Relaxed point defects in Zr4MgN3C2 (P3m1)

Each is one defect in a periodic cell, named by the atoms that it adds and removes. Nearby atoms may have rearranged, and its site needn't be the most stable one. Unless it was free, the lattice is the bulk crystal's, which may come from another functional.

One interstitial He atom (C6HeMg3N9Zr12), relaxed in r2SCAN with the lattice free:
31
Lattice="-4.9511 -2.8585 0 4.9511 -2.8585 0 0 0 13.5946" pbc="T T T"
N -1.637 -2.865 0.02
N 1.651 -2.844 0.02
N -0.011 -0.007 0.02
Zr -1.649 -4.764 0.981
Zr -3.3 -1.905 1.024
Zr 0.001 -1.905 0.981
N -3.3 -3.8 2.387
N 0.01 -3.816 2.387
N -1.659 -0.958 2.387
Zr -1.648 -2.859 3.798
Zr 1.651 -2.857 3.798
Zr -0.001 -0.001 3.798
C -1.649 -4.764 5.061
C -3.3 -1.905 5.063
C 0.001 -1.905 5.061
Zr -3.3 -3.81 6.455
Zr 0.002 -3.811 6.455
Zr -1.65 -0.953 6.455
C -4.949 -2.858 7.859
C -1.651 -2.858 7.859
C 1.651 -2.86 7.859
Zr -1.649 -4.764 9.128
Zr -3.3 -1.905 9.135
Zr 0.001 -1.905 9.128
N -3.3 -3.807 10.521
N 0.005 -3.813 10.521
N -1.653 -0.955 10.521
Mg -1.599 -2.887 11.552
Mg 1.651 -2.8 11.552
Mg -0.049 -0.029 11.552
He -3.3 -1.905 12.166
